Relaxed structures: Fm-3m Xe(100) on I23 Bi12SiO20(100)

5 cells of Xe(100) on 1 of Bi12SiO20(100), with [031] along [001]; the film is strained by +4.0% and +4.0% in the plane and −4.9% along its normal. The learned potential PET-MAD placed the film on the substrate, for up to three pairs of terminations. DFT then relaxed up to 6 Å on each side of the interface, with the rest of the substrate held and the rest of the film rigid, and the same atoms of each slab alone.

The interface (Bi48O80Si4Xe30), relaxed in r2SCAN+rVV10:
162
Lattice="10.0701 0 0 0 10.0701 0 0 0 50.4" pbc="T T F"
O 3.43 5.036 6.716
O 6.629 5.035 6.709
Bi 3.247 0.26 7.213
Bi 5.091 3.385 7.157
Bi 4.966 6.693 7.157
Bi 6.817 9.823 7.208
O 2.206 2.104 7.534
O 7.863 7.978 7.519
O 0.202 6.356 7.641
O 9.871 3.733 7.657
O 4.95 1.27 7.88
O 5.116 8.808 7.871
Bi 8.121 4.931 8.219
Bi 1.935 5.154 8.224
O 6.984 3.032 8.353
O 3.082 7.051 8.351
Bi 0.284 1.905 8.466
Bi 9.781 8.179 8.458
O 7.598 0.174 9.079
O 2.467 9.903 9.082
O 4.301 3.952 9.188
O 5.77 6.122 9.184
Bi 6.812 1.932 10.184
O 1.314 2.554 10.232
Si 5.035 5.039 10.2
O 8.752 7.517 10.224
Bi 3.257 8.147 10.185
Bi 3.248 1.754 10.489
O 8.755 2.581 10.484
O 1.312 7.495 10.479
Bi 6.82 8.319 10.489
O 3.986 5.856 11.145
O 6.081 4.226 11.153
O 2.44 0.165 11.714
O 7.633 9.905 11.715
Bi 1.828 4.889 12.09
Bi 8.242 5.181 12.09
Bi 9.924 1.759 12.159
Bi 0.146 8.312 12.159
O 3.048 3.048 12.319
O 7.022 7.022 12.319
O 5.168 1.341 12.807
O 4.902 8.729 12.807
O 0.133 3.695 12.89
O 9.937 6.376 12.89
O 8.083 1.987 13.379
O 1.987 8.083 13.379
Bi 4.889 3.276 13.539
Bi 5.181 6.794 13.539
Bi 6.863 0.146 13.608
Bi 3.207 9.924 13.608
O 7.511 4.902 14.026
O 2.559 5.168 14.026
O 0.953 0.953 14.414
O 9.117 9.117 14.414
O 3.695 2.476 15.233
Bi 8.312 3.207 15.221
Bi 1.759 6.863 15.221
O 6.376 7.594 15.233
Si 0 0 15.367
O 6.376 2.476 15.5
Bi 1.759 3.207 15.512
Bi 8.311 6.863 15.512
O 3.695 7.594 15.5
O 9.117 0.953 16.319
O 0.953 9.117 16.319
O 2.559 4.902 16.707
O 7.511 5.168 16.707
Bi 3.207 0.146 17.125
Bi 6.863 9.924 17.125
Bi 5.181 3.276 17.194
Bi 4.889 6.794 17.194
O 1.987 1.987 17.354
O 8.083 8.083 17.354
O 9.937 3.695 17.842
O 0.133 6.376 17.842
O 4.902 1.341 17.925
O 5.168 8.729 17.926
O 7.022 3.048 18.414
O 3.048 7.022 18.414
Bi 0.146 1.759 18.574
Bi 8.242 4.889 18.643
Bi 1.828 5.181 18.643
Bi 9.924 8.311 18.574
O 7.594 0.133 19.061
O 2.476 9.937 19.061
O 4.082 4.082 19.449
O 5.988 5.988 19.449
Bi 6.794 1.828 20.256
O 1.341 2.559 20.268
O 8.729 7.511 20.268
Bi 3.276 8.242 20.256
Si 5.035 5.035 20.401
Bi 3.276 1.828 20.547
O 8.729 2.559 20.535
O 1.341 7.511 20.535
Bi 6.794 8.242 20.547
O 6.049 4.125 21.346
O 4.023 5.948 21.346
O 2.488 0.163 21.784
O 7.587 9.909 21.782
Bi 9.921 1.702 22.186
O 3.203 3.199 22.231
Bi 2.038 4.945 22.174
Bi 8.037 5.128 22.176
O 6.875 6.875 22.235
Bi 0.147 8.366 22.19
O 5.111 1.316 22.875
O 4.966 8.754 22.883
O 0.503 3.494 23.145
O 9.571 6.573 23.156
O 8.139 2.07 23.427
O 1.938 8.009 23.418
Bi 6.78 0.087 23.736
Bi 3.292 9.986 23.738
Bi 4.929 3.194 23.816
Bi 5.147 6.878 23.825
O 7.586 5.014 24.24
O 2.486 5.054 24.24
O 0.879 1.03 24.344
O 9.211 9.029 24.366
O 3.36 2.301 24.921
O 6.713 7.775 24.936
Bi 1.532 3.177 25.063
Bi 8.537 6.889 25.078
Si 0.013 0.003 25.329
O 6.202 2.172 25.381
Bi 8.121 2.813 25.427
Bi 1.942 7.265 25.419
O 3.871 7.875 25.396
O 9.037 0.938 26.137
O 1.069 9.16 26.148
Xe 5.59 5.215 27.726
Xe 3.746 1.078 28.296
Xe 7.696 9.022 28.616
Xe 9.86 3.19 28.968
Xe 1.665 7.228 29.166
Xe 6.667 2.114 31.614
Xe 2.831 4.103 31.732
Xe 4.77 8.209 31.724
Xe 0.669 0.182 31.799
Xe 8.599 6.148 31.751
Xe 3.698 1.135 34.683
Xe 9.74 3.149 34.683
Xe 5.712 5.163 34.683
Xe 1.684 7.177 34.683
Xe 7.726 9.191 34.683
Xe 0.677 0.128 37.594
Xe 6.719 2.142 37.594
Xe 2.691 4.156 37.594
Xe 8.733 6.17 37.594
Xe 4.705 8.184 37.594
Xe 3.7 1.169 40.568
Xe 9.742 3.183 40.568
Xe 5.714 5.197 40.568
Xe 1.686 7.211 40.568
Xe 7.728 9.225 40.568
Xe 0.666 0.131 43.612
Xe 6.708 2.145 43.612
Xe 2.68 4.159 43.612
Xe 8.722 6.173 43.612
Xe 4.694 8.187 43.612

The strained slab of Fm-3m Xe(100) alone (Xe30), relaxed in r2SCAN+rVV10:
30
Lattice="10.0701 0 0 0 10.0701 0 0 0 28.8" pbc="T T F"
Xe 3.684 1.132 6.906
Xe 9.727 3.136 6.897
Xe 5.703 5.152 6.901
Xe 1.674 7.167 6.908
Xe 7.712 9.185 6.897
Xe 0.668 0.12 9.976
Xe 6.711 2.141 9.975
Xe 2.679 4.156 9.972
Xe 8.727 6.161 9.981
Xe 4.696 8.18 9.978
Xe 3.698 1.135 12.974
Xe 9.74 3.15 12.974
Xe 5.712 5.163 12.974
Xe 1.684 7.177 12.974
Xe 7.726 9.191 12.974
Xe 0.677 0.129 15.885
Xe 6.719 2.143 15.885
Xe 2.691 4.157 15.885
Xe 8.733 6.17 15.885
Xe 4.705 8.184 15.885
Xe 3.7 1.169 18.859
Xe 9.742 3.183 18.859
Xe 5.714 5.197 18.859
Xe 1.686 7.212 18.859
Xe 7.728 9.225 18.859
Xe 0.667 0.132 21.903
Xe 6.709 2.146 21.903
Xe 2.681 4.16 21.903
Xe 8.723 6.174 21.903
Xe 4.695 8.188 21.903

The interface (Bi48O80Si4Xe30), relaxed in r2SCAN+rVV10:
162
Lattice="10.0701 0 0 0 10.0701 0 0 0 50.4" pbc="T T F"
O 1.05 0.925 6.566
O 9.021 9.145 6.571
O 3.871 2.192 7.342
Bi 1.942 2.804 7.269
Bi 8.13 7.266 7.273
O 6.205 7.884 7.345
Si 0.003 10.068 7.386
Bi 8.55 3.182 7.659
Bi 1.527 6.895 7.661
O 6.724 2.287 7.834
O 3.35 7.792 7.834
O 9.204 1.03 8.356
O 0.873 9.037 8.361
O 2.469 4.995 8.477
O 7.609 5.076 8.479
Bi 5.146 3.193 8.923
Bi 4.928 6.878 8.921
Bi 3.289 0.095 8.986
Bi 6.779 9.98 8.984
O 1.922 2.064 9.275
O 8.147 8.005 9.28
O 9.557 3.497 9.591
O 0.516 6.58 9.594
O 4.959 1.317 9.861
O 5.113 8.755 9.86
Bi 0.151 1.693 10.527
O 6.861 3.217 10.511
Bi 2.028 5.126 10.548
O 3.216 6.858 10.505
Bi 9.917 8.382 10.527
Bi 8.045 4.952 10.551
O 7.594 0.161 10.944
O 2.476 9.911 10.945
O 4.025 4.117 11.383
O 6.045 5.954 11.386
Bi 6.794 1.828 12.177
O 1.341 2.559 12.19
O 8.729 7.511 12.19
Bi 3.276 8.242 12.177
Si 5.035 5.035 12.323
Bi 3.276 1.828 12.469
O 8.729 2.559 12.456
O 1.341 7.511 12.456
Bi 6.794 8.242 12.469
O 5.988 4.082 13.275
O 4.082 5.988 13.275
O 2.476 0.133 13.663
O 7.594 9.937 13.663
Bi 1.828 4.889 14.081
Bi 8.242 5.181 14.081
Bi 9.924 1.759 14.15
Bi 0.146 8.312 14.15
O 3.048 3.048 14.31
O 7.022 7.022 14.31
O 5.168 1.341 14.799
O 4.902 8.729 14.799
O 0.133 3.695 14.882
O 9.937 6.376 14.882
O 8.083 1.987 15.371
O 1.987 8.083 15.371
Bi 4.889 3.276 15.53
Bi 5.181 6.794 15.53
Bi 6.863 0.146 15.599
Bi 3.207 9.924 15.599
O 7.511 4.902 16.017
O 2.559 5.168 16.017
O 0.953 0.953 16.405
O 9.117 9.117 16.405
O 3.695 2.476 17.225
Bi 8.312 3.207 17.212
Bi 1.759 6.863 17.212
O 6.376 7.594 17.225
Si 0 0 17.358
O 6.376 2.476 17.491
Bi 1.759 3.207 17.504
Bi 8.311 6.863 17.504
O 3.695 7.594 17.491
O 9.117 0.953 18.311
O 0.953 9.117 18.311
O 2.559 4.902 18.698
O 7.511 5.168 18.698
Bi 3.207 0.146 19.116
Bi 6.863 9.924 19.116
Bi 5.181 3.276 19.186
Bi 4.889 6.794 19.186
O 1.987 1.987 19.345
O 8.083 8.083 19.345
O 9.937 3.695 19.834
O 0.133 6.376 19.834
O 4.902 1.341 19.917
O 5.168 8.729 19.917
O 7.022 3.048 20.406
O 3.048 7.022 20.406
Bi 0.146 1.759 20.565
Bi 8.242 4.889 20.634
Bi 1.828 5.181 20.634
Bi 9.924 8.311 20.565
O 7.636 0.161 21.008
O 2.444 9.91 21.016
O 3.982 4.218 21.555
O 6.081 5.854 21.561
Bi 6.816 1.752 22.228
O 1.308 2.575 22.247
O 8.761 7.486 22.239
Bi 3.255 8.316 22.228
Bi 3.244 1.919 22.543
O 8.742 2.55 22.52
Si 5.036 5.026 22.499
O 1.329 7.519 22.52
Bi 6.828 8.162 22.517
O 5.777 3.933 23.498
O 4.303 6.097 23.53
O 7.593 9.917 23.627
O 2.477 0.161 23.656
Bi 9.768 1.908 24.294
Bi 0.307 8.196 24.286
O 3.084 3.021 24.385
O 7.006 7.094 24.371
Bi 1.969 4.926 24.521
Bi 8.171 5.198 24.453
O 5.138 1.254 24.84
O 4.923 8.802 24.813
O 0.17 3.76 25.063
O 9.872 6.376 25.11
O 7.862 2.065 25.259
O 2.194 7.991 25.26
Bi 6.825 0.211 25.509
Bi 5.019 3.37 25.525
Bi 5.122 6.699 25.533
Bi 3.255 9.834 25.531
O 6.684 5.018 25.942
O 3.447 5.053 26.021
Xe 9.82 9.482 28.374
Xe 1.671 3.38 28.618
Xe 7.82 5.614 29.042
Xe 3.583 7.554 29.01
Xe 5.707 1.588 29.062
Xe 8.806 2.509 31.826
Xe 2.62 0.539 31.871
Xe 4.662 4.546 31.899
Xe 0.669 6.548 31.914
Xe 6.721 8.599 31.874
Xe 5.713 1.524 34.816
Xe 1.685 3.538 34.816
Xe 7.727 5.552 34.816
Xe 3.699 7.566 34.816
Xe 9.741 9.58 34.816
Xe 2.692 0.517 37.728
Xe 8.734 2.531 37.728
Xe 4.706 4.545 37.728
Xe 0.678 6.559 37.728
Xe 6.72 8.573 37.728
Xe 5.715 1.558 40.701
Xe 1.687 3.572 40.701
Xe 7.729 5.586 40.701
Xe 3.701 7.6 40.701
Xe 9.743 9.614 40.701
Xe 2.682 0.52 43.746
Xe 8.724 2.534 43.746
Xe 4.696 4.548 43.746
Xe 0.668 6.562 43.746
Xe 6.71 8.576 43.746
